Relaxed structures: P-3m1 CaMg2Bi2(0001) on F-43m ZnTe(110)

5 cells of CaMg2Bi2(0001) on 4 of ZnTe(110), with [1-100] along [1-10]; the film is strained by +5.0% and +2.8% in the plane and −2.5% along its normal. The learned potential PET-MAD placed the film on the substrate, for up to three pairs of terminations. DFT then relaxed up to 6 Å on each side of the interface, with the rest of the substrate held and the rest of the film rigid, and the same atoms of each slab alone.

The interface (30 Bi, 15 Ca, 30 Mg, 36 Te and 36 Zn atoms), relaxed in r2SCAN+rVV10:
147
Lattice="-8.606 0 0 -4.303 -12.1707 0 0 0 53.76" pbc="T T F"
Te -10.761 -7.771 7.032
Te -6.458 -7.771 7.032
Te -6.458 -1.685 7.032
Te -2.155 -1.685 7.032
Zn -8.611 -6.551 7.76
Zn -4.308 -6.551 7.76
Zn -8.611 -0.466 7.76
Zn -4.308 -0.466 7.76
Zn -10.759 -9.112 9.293
Zn -6.456 -9.112 9.293
Zn -6.456 -3.026 9.293
Zn -2.153 -3.026 9.293
Te -8.609 -10.642 9.398
Te -4.306 -10.642 9.398
Te -8.609 -4.557 9.398
Te -4.306 -4.557 9.398
Te -10.757 -7.623 11.501
Te -6.454 -7.623 11.501
Zn -8.605 -6.096 11.544
Zn -4.302 -6.096 11.544
Te -6.454 -1.538 11.501
Te -2.151 -1.538 11.501
Zn -8.605 -0.011 11.544
Zn -4.302 -0.011 11.544
Te -8.606 -10.649 13.667
Te -4.303 -10.649 13.667
Zn -10.758 -9.128 13.667
Zn -6.455 -9.128 13.667
Te -8.606 -4.564 13.667
Te -4.303 -4.564 13.667
Zn -6.455 -3.043 13.667
Zn -2.151 -3.043 13.667
Te -10.758 -7.607 15.819
Te -6.455 -7.607 15.819
Zn -8.606 -6.085 15.819
Zn -4.303 -6.085 15.819
Te -6.455 -1.521 15.819
Te -2.151 -1.521 15.819
Zn -4.303 0 15.819
Zn 0 0 15.819
Te -8.606 -10.649 17.97
Te -4.303 -10.649 17.97
Zn -10.758 -9.128 17.97
Zn -6.455 -9.128 17.97
Te -8.606 -4.564 17.97
Te -4.303 -4.564 17.97
Zn -6.455 -3.043 17.97
Zn -2.151 -3.043 17.97
Te -10.743 -7.597 20.09
Te -6.463 -7.565 20.08
Zn -4.287 -6.083 20.143
Te -6.451 -1.528 20.104
Te -2.164 -1.492 20.085
Zn -8.601 -0.027 20.076
Zn -8.62 -12.137 20.171
Zn -8.617 -6.036 20.187
Te -4.317 -10.621 22.188
Zn -10.74 -9.124 22.215
Zn -6.463 -9.105 22.188
Zn -6.471 -3.159 22.174
Zn -2.13 -3.024 22.189
Te -4.263 -4.546 22.29
Te -8.582 -10.634 22.368
Te -8.647 -4.601 22.421
Zn -8.632 -0.386 23.866
Te -6.387 -1.528 24.231
Te -10.927 -7.642 24.332
Te -6.422 -7.527 24.27
Te -2.177 -1.651 24.479
Zn -8.598 -12.09 24.62
Zn -8.696 -6.315 24.644
Zn -4.353 -5.828 24.62
Mg -1.557 -3.931 26.571
Mg -10.343 -9.03 26.719
Mg -5.841 -11.763 26.934
Mg -6.038 -2.04 26.92
Mg -5.983 -7.048 26.971
Bi -4.403 -4.523 27.171
Bi -8.787 -11.559 27.337
Bi -8.841 -6.504 27.524
Bi -4.47 -9.36 27.771
Bi -8.743 -1.9 28.013
Ca -7.317 -9.284 29.431
Ca -3.062 -6.774 29.371
Ca -11.618 -11.627 29.48
Ca -7.373 -4.379 29.483
Ca -2.998 -1.944 29.482
Bi -10.181 -9.216 31.201
Bi -5.907 -6.801 31.199
Bi -1.626 -4.388 31.243
Bi -5.863 -1.94 31.195
Bi -5.924 -11.67 31.253
Mg -8.76 -11.671 32.165
Mg -4.457 -9.237 32.165
Mg -8.76 -6.802 32.165
Mg -4.457 -4.368 32.165
Mg -8.76 -1.934 32.165
Mg -5.902 -11.672 34.174
Mg -10.205 -9.238 34.174
Mg -5.902 -6.804 34.174
Mg -1.599 -4.37 34.174
Mg -5.902 -1.935 34.174
Bi -8.761 -11.671 35.107
Bi -4.458 -9.236 35.107
Bi -8.761 -6.802 35.107
Bi -4.458 -4.368 35.107
Bi -8.761 -1.934 35.107
Ca -11.635 -11.672 36.903
Ca -7.332 -9.238 36.903
Ca -3.029 -6.804 36.903
Ca -7.332 -4.37 36.903
Ca -3.029 -1.936 36.903
Bi -5.903 -11.672 38.695
Bi -10.206 -9.237 38.695
Bi -5.903 -6.803 38.695
Bi -1.6 -4.369 38.695
Bi -5.903 -1.935 38.695
Mg -8.76 -11.671 39.628
Mg -4.457 -9.237 39.628
Mg -8.76 -6.802 39.628
Mg -4.457 -4.368 39.628
Mg -8.76 -1.934 39.628
Mg -5.902 -11.672 41.637
Mg -10.205 -9.238 41.637
Mg -5.902 -6.804 41.637
Mg -1.599 -4.37 41.637
Mg -5.902 -1.935 41.637
Bi -8.761 -11.671 42.57
Bi -4.458 -9.236 42.57
Bi -8.761 -6.802 42.57
Bi -4.458 -4.368 42.57
Bi -8.761 -1.934 42.57
Ca -11.63 -11.676 44.355
Ca -7.327 -9.242 44.355
Ca -3.024 -6.808 44.355
Ca -7.327 -4.373 44.355
Ca -3.024 -1.939 44.355
Bi -5.919 -11.673 46.261
Bi -10.222 -9.239 46.261
Bi -5.918 -6.804 46.261
Bi -1.616 -4.37 46.261
Bi -5.918 -1.936 46.261
Mg -8.775 -11.671 46.733
Mg -4.472 -9.237 46.733
Mg -8.775 -6.803 46.733
Mg -4.472 -4.369 46.733
Mg -8.775 -1.935 46.733

The strained slab of P-3m1 CaMg2Bi2(0001) alone (30 Bi, 15 Ca and 30 Mg atoms), relaxed in r2SCAN+rVV10:
75
Lattice="-8.606 0 0 -4.303 -12.1707 0 0 0 33.6" pbc="T T F"
Mg -5.89 -11.668 6.906
Mg -10.193 -9.234 6.906
Mg -5.89 -6.8 6.906
Mg -1.587 -4.366 6.906
Mg -5.89 -1.931 6.906
Bi -8.746 -11.667 7.417
Bi -4.443 -9.233 7.417
Bi -8.746 -6.799 7.417
Bi -4.443 -4.365 7.417
Bi -8.746 -1.931 7.417
Ca -11.636 -11.669 9.358
Ca -7.333 -9.235 9.358
Ca -3.031 -6.8 9.358
Ca -7.334 -4.366 9.358
Ca -3.031 -1.932 9.358
Bi -5.9 -11.669 11.125
Bi -10.203 -9.234 11.125
Bi -5.9 -6.8 11.125
Bi -1.597 -4.366 11.125
Bi -5.9 -1.932 11.125
Mg -8.758 -11.668 12.065
Mg -4.455 -9.234 12.065
Mg -8.758 -6.8 12.065
Mg -4.455 -4.366 12.065
Mg -8.758 -1.932 12.065
Mg -5.9 -11.669 14.074
Mg -10.203 -9.235 14.074
Mg -5.9 -6.801 14.074
Mg -1.597 -4.367 14.074
Mg -5.9 -1.933 14.074
Bi -8.759 -11.668 15.008
Bi -4.456 -9.234 15.008
Bi -8.759 -6.8 15.008
Bi -4.456 -4.366 15.008
Bi -8.759 -1.931 15.008
Ca -11.633 -11.67 16.803
Ca -7.33 -9.236 16.803
Ca -3.027 -6.801 16.803
Ca -7.33 -4.367 16.803
Ca -3.027 -1.933 16.803
Bi -5.901 -11.669 18.596
Bi -10.204 -9.235 18.596
Bi -5.901 -6.801 18.596
Bi -1.598 -4.367 18.596
Bi -5.901 -1.932 18.596
Mg -8.758 -11.668 19.529
Mg -4.455 -9.234 19.529
Mg -8.758 -6.8 19.529
Mg -4.455 -4.366 19.529
Mg -8.758 -1.932 19.529
Mg -5.9 -11.669 21.538
Mg -10.203 -9.235 21.538
Mg -5.9 -6.801 21.538
Mg -1.597 -4.367 21.538
Mg -5.9 -1.933 21.538
Bi -8.759 -11.668 22.471
Bi -4.456 -9.234 22.471
Bi -8.759 -6.8 22.471
Bi -4.456 -4.366 22.471
Bi -8.759 -1.931 22.471
Ca -11.628 -11.673 24.256
Ca -7.325 -9.239 24.256
Ca -3.022 -6.805 24.256
Ca -7.325 -4.371 24.256
Ca -3.022 -1.937 24.256
Bi -5.917 -11.67 26.162
Bi -10.22 -9.236 26.162
Bi -5.917 -6.802 26.162
Bi -1.613 -4.368 26.162
Bi -5.917 -1.934 26.162
Mg -8.773 -11.668 26.634
Mg -4.47 -9.234 26.634
Mg -8.773 -6.8 26.634
Mg -4.47 -4.366 26.634
Mg -8.773 -1.932 26.634
